Relaxed structures from a DFT study of interstitial H in amorphous InGaZnO4

They can include metastable forms and reference structures, such as a clean host or a free molecule. Learned potentials proposed many of the starting structures, and made any amorphous part.

A periodic cell (24 Ga, 1 H, 24 In, 96 O and 24 Zn atoms, charge -1), relaxed in HSE06:
169
Lattice="12.855 0 0 0 12.855 0 0 0 12.855" pbc="T T T"
O 5.583 7.464 0.173
O 8.336 7.45 0.443
O 0.876 7.733 0.395
O 11.317 8.698 0.358
In 2.846 8.071 0.505
O 3.034 10.153 0.515
Zn 4.913 10.764 0.792
In 7.991 11.542 0.93
O 0.818 3.917 0.968
O 2.517 0.072 1.109
O 0.322 11.144 1.113
H 2.797 12.002 1.141
Ga 5.9 0.736 1.15
Zn 7.981 3.368 1.174
Zn 11.337 10.505 1.166
In 5.149 5.763 1.337
Ga 6.735 8.523 1.263
Zn 0.542 0.508 1.352
Ga 10.231 1.043 1.465
In 11.699 4.154 1.46
Zn 2.44 3.033 1.61
O 11.217 6.088 1.569
O 9.901 2.89 1.728
Zn 12.418 7.535 1.773
O 4.422 1.639 1.902
Zn 9.437 6.672 1.893
O 6.62 4.512 1.984
O 6.193 11.993 2.049
O 3.515 6.919 2.063
O 8.006 9.717 2.075
O 7.035 1.905 2.162
O 5.332 9.438 2.241
O 11.756 0.532 2.296
O 9.059 12.793 2.376
O 3.733 4.284 2.574
O 1.524 1.761 2.891
O 6.315 7.014 2.863
O 10.582 10.535 3
In 5.472 3.026 3.104
In 1.436 10.861 3.075
O 0.297 8.664 3.2
In 3.182 0.505 3.297
O 8.928 5.236 3.31
Ga 3.001 5.702 3.413
O 9.941 7.838 3.426
Zn 4.653 8.134 3.543
Ga 9.142 9.461 3.454
Zn 7.93 0.901 3.648
O 11.835 3.811 3.591
Ga 7.137 5.585 3.746
O 1.231 6.092 3.67
In 6.195 10.787 3.734
O 2.77 9.288 3.811
Zn 9.987 3.066 3.888
Zn 10.964 12.348 3.854
Zn 11.758 9.457 4.202
Ga 1.647 7.906 4.293
In 0.117 1.909 4.42
O 4.406 11.958 4.428
O 12.657 11.249 4.519
O 4.332 1.971 4.619
Ga 0.068 4.961 4.564
O 10.975 1.374 4.691
O 8.377 2.467 4.734
O 6.12 4.33 4.694
In 9.905 6.313 4.842
O 3.54 6.875 4.756
O 8.018 9.864 4.851
O 7.003 12.562 4.938
O 5.384 9.344 5.076
Zn 3.65 10.342 5.217
O 1.027 3.617 5.353
O 7.833 6.647 5.426
O 11.87 6.112 5.476
In 5.232 0.481 5.8
Zn 4.698 3.598 5.839
O 10.937 8.933 5.841
O 9.996 11.901 5.941
O 0.853 0.679 5.96
O 1.254 8.064 6.089
Zn 8.12 11.482 6.08
Ga 0.57 11.768 6.107
In 6.958 8.483 6.168
O 2.173 10.929 6.36
Zn 10.438 0.965 6.517
O 9.65 4.952 6.513
In 7.705 2.846 6.603
O 3.454 4.747 6.628
Zn 12.294 7.737 6.622
Ga 10.72 10.464 6.815
In 3.883 6.79 6.888
O 5.681 2.276 6.971
Ga 1.879 3.872 6.996
Ga 8.11 5.781 7.151
O 5.904 6.981 7.247
Ga 1.998 9.337 7.203
O 8.665 1.183 7.432
O 3.844 9.04 7.396
Zn 11.403 5.245 7.522
O 7.119 10.318 7.487
O 12.361 10.978 7.451
O 11.734 1.887 7.612
O 4.652 12.654 7.657
O 0.591 4.883 7.807
Zn 0.778 1.245 7.878
O 2.444 2.34 7.853
O 7.439 4.309 8.084
O 8.344 7.328 8.115
O 11.546 7.08 8.206
In 5.125 10.704 8.208
O 9.761 10.024 8.301
In 4.339 1.855 8.603
O 2.884 6.808 8.728
O 1.251 9.146 8.816
Zn 6.635 7.194 9.054
O 1.01 12.572 9.142
Ga 8.593 1.087 9.242
Ga 11.407 2.703 9.184
In 10.027 8.04 9.153
Ga 8.243 10.64 9.195
O 11.139 4.505 9.344
In 1.207 5.905 9.474
In 12.672 10.511 9.549
Zn 2.781 12.113 9.675
In 3.124 8.623 9.787
O 3.804 10.551 9.79
O 6.955 1.686 9.862
O 4.762 3.469 9.93
O 6.503 11.21 9.866
O 9.854 2.141 9.991
O 8.969 12.261 9.97
O 0.082 2.178 10.07
In 6.815 3.823 10.141
O 5.381 8.198 10.116
O 4.064 0.694 10.336
O 8.329 9.175 10.417
O 11.304 9.066 10.534
O 6.648 5.903 10.589
Ga 0.306 0.449 10.829
O 1.936 4.431 10.752
O 11.803 12.038 10.765
Ga 11.19 5.501 10.89
O 12.702 6.57 10.904
In 6.061 0.068 10.977
O 9.778 6.688 10.984
Zn 6.389 9.545 11.026
Ga 3.595 3.885 11.298
O 0.915 9.693 11.293
Ga 5.04 6.76 11.389
Ga 10.141 12.326 11.445
O 3.254 7.418 11.46
O 1.922 12.329 11.539
Zn 9.778 2.812 11.81
Ga 12.635 8.27 11.809
In 0.621 3.245 11.869
Zn 8.164 5.985 11.902
O 8.129 3.944 12.032
O 11.345 4.06 12.097
In 9.599 8.799 12.069
Ga 3.22 0.688 12.223
O 4.586 5.093 12.255
O 2.955 2.514 12.419
O 10.071 0.975 12.497
O 0.233 1.298 12.492
Ga 1.493 10.826 12.572
O 7.249 0.386 12.663
O 9.74 10.967 12.686
O 4.765 12.613 12.672
O 6.615 10.07 12.798

A periodic cell (24 Ga, 24 In, 96 O and 24 Zn atoms), relaxed in r2SCAN:
168
Lattice="12.855 0 0 0 12.855 0 0 0 12.855" pbc="T T T"
Ga 3.12 0.614 0.138
O 5.429 7.508 0.156
O 0.841 7.687 0.321
O 11.315 8.696 0.308
O 8.269 7.464 0.419
In 2.839 7.885 0.437
O 2.878 9.984 0.709
Zn 4.808 10.746 0.848
In 7.986 11.507 0.926
O 0.745 4.061 0.994
O 0.238 11.094 1.039
Ga 5.921 0.694 1.132
Zn 7.968 3.373 1.099
Zn 11.27 10.47 1.148
In 5.131 5.768 1.327
Ga 6.707 8.509 1.267
O 11.117 6.117 1.415
Zn 0.536 0.434 1.482
Ga 10.266 1.076 1.468
In 11.603 4.179 1.451
O 4.373 1.59 1.746
O 9.847 2.897 1.718
Zn 2.296 3.194 1.673
Zn 12.364 7.5 1.691
O 2.397 12.493 1.727
O 6.654 4.549 1.924
Zn 9.366 6.672 1.869
O 7.012 1.916 2.106
O 3.493 6.889 2.126
O 6.267 12.023 2.102
O 5.303 9.466 2.244
O 7.982 9.73 2.193
O 11.757 0.623 2.436
O 9.093 12.809 2.404
O 3.716 4.253 2.581
In 1.599 10.524 2.591
O 6.349 7.081 2.789
O 1.514 1.849 2.932
In 5.51 3.08 3.042
O 10.638 10.557 3.033
O 0.382 8.593 3.068
O 8.926 5.198 3.301
In 3.225 0.733 3.369
O 9.961 7.783 3.388
Ga 3.055 5.659 3.515
Zn 4.669 8.155 3.538
Ga 9.229 9.425 3.512
Zn 7.882 0.916 3.62
O 11.752 3.856 3.582
Ga 7.144 5.656 3.724
O 1.273 6.051 3.745
In 6.326 10.727 3.704
O 2.821 9.352 3.799
Zn 10.666 12.436 3.829
Zn 9.836 3.163 3.876
Zn 11.998 9.619 4.136
O 0.325 11.227 4.192
Ga 1.707 7.899 4.259
In 12.822 1.898 4.37
O 4.272 12.065 4.353
O 4.441 2.038 4.57
O 5.962 4.521 4.582
Ga 0.051 4.937 4.574
O 10.802 1.47 4.73
O 8.174 2.537 4.662
In 9.904 6.282 4.848
O 3.567 6.953 4.766
O 8.119 9.84 4.924
O 7.032 12.497 4.9
O 5.419 9.4 5.09
Zn 3.715 10.408 5.212
O 0.947 3.553 5.354
O 7.83 6.683 5.364
O 11.849 6.057 5.54
O 11.088 9.022 5.703
In 5.305 0.493 5.751
O 10.059 11.918 5.832
O 0.854 0.672 5.867
Zn 4.782 3.645 5.857
Ga 0.726 11.736 5.915
O 1.257 8.125 6.027
Zn 8.168 11.491 6.112
In 7.001 8.512 6.227
O 2.316 10.976 6.42
O 3.397 4.728 6.503
O 9.516 4.861 6.488
Zn 10.507 0.934 6.569
In 7.834 2.88 6.648
Zn 12.321 7.749 6.593
Ga 10.797 10.491 6.754
O 5.747 2.304 6.928
In 3.912 6.75 6.894
Ga 1.855 3.803 6.965
Ga 7.983 5.804 7.119
O 5.958 6.894 7.24
Ga 2.044 9.347 7.172
O 12.459 11.06 7.306
O 8.705 1.129 7.419
Zn 11.391 5.211 7.508
O 3.88 8.996 7.454
O 7.136 10.358 7.5
O 4.74 12.646 7.58
O 11.829 1.775 7.667
O 2.46 2.268 7.798
O 0.597 4.82 7.832
Zn 0.853 1.096 7.864
O 8.321 7.391 8.037
O 7.401 4.328 8.119
O 11.458 7.068 8.098
O 9.801 10.073 8.229
In 5.093 10.726 8.253
In 4.392 1.835 8.55
O 2.912 6.756 8.711
O 1.213 9.1 8.742
Zn 6.662 7.236 9.078
In 10.025 8.074 9.107
Ga 8.608 1.06 9.245
Ga 11.476 2.653 9.207
Ga 8.244 10.645 9.166
O 11.124 4.457 9.309
O 1.069 12.531 9.298
In 1.288 5.804 9.511
In 12.744 10.571 9.488
In 3.094 8.607 9.758
O 6.985 1.684 9.85
O 4.739 3.454 9.946
O 3.77 10.546 9.861
O 6.5 11.186 9.891
O 9.911 2.07 9.991
Zn 2.853 12.192 9.954
O 8.993 12.23 9.967
In 6.795 3.811 10.146
O 5.368 8.197 10.12
O 4.167 0.702 10.248
O 0.103 2.141 10.176
O 8.334 9.156 10.361
O 11.342 9.088 10.477
O 6.642 5.915 10.594
O 1.965 4.347 10.823
O 12.696 6.55 10.828
O 11.846 12.008 10.841
Ga 11.182 5.48 10.852
In 5.998 0.071 10.972
Ga 0.331 0.444 10.978
O 9.771 6.686 10.953
Zn 6.365 9.543 11.046
O 1.002 9.681 11.228
Ga 3.603 3.737 11.375
Ga 5.013 6.703 11.355
O 3.195 7.28 11.366
Ga 10.156 12.31 11.444
Ga 12.646 8.269 11.722
Zn 9.774 2.788 11.777
O 1.987 12.42 11.818
In 0.602 3.223 11.948
Zn 8.17 5.972 11.888
O 8.139 3.938 12.002
In 9.594 8.768 12.024
O 11.316 4.041 12.074
O 4.588 5.021 12.276
O 10.05 0.955 12.514
O 7.216 0.349 12.633
O 2.839 2.436 12.571
Ga 1.508 10.788 12.557
O 0.161 1.281 12.662
O 9.723 10.945 12.688
O 6.601 10.045 12.831
O 4.68 12.506 12.76
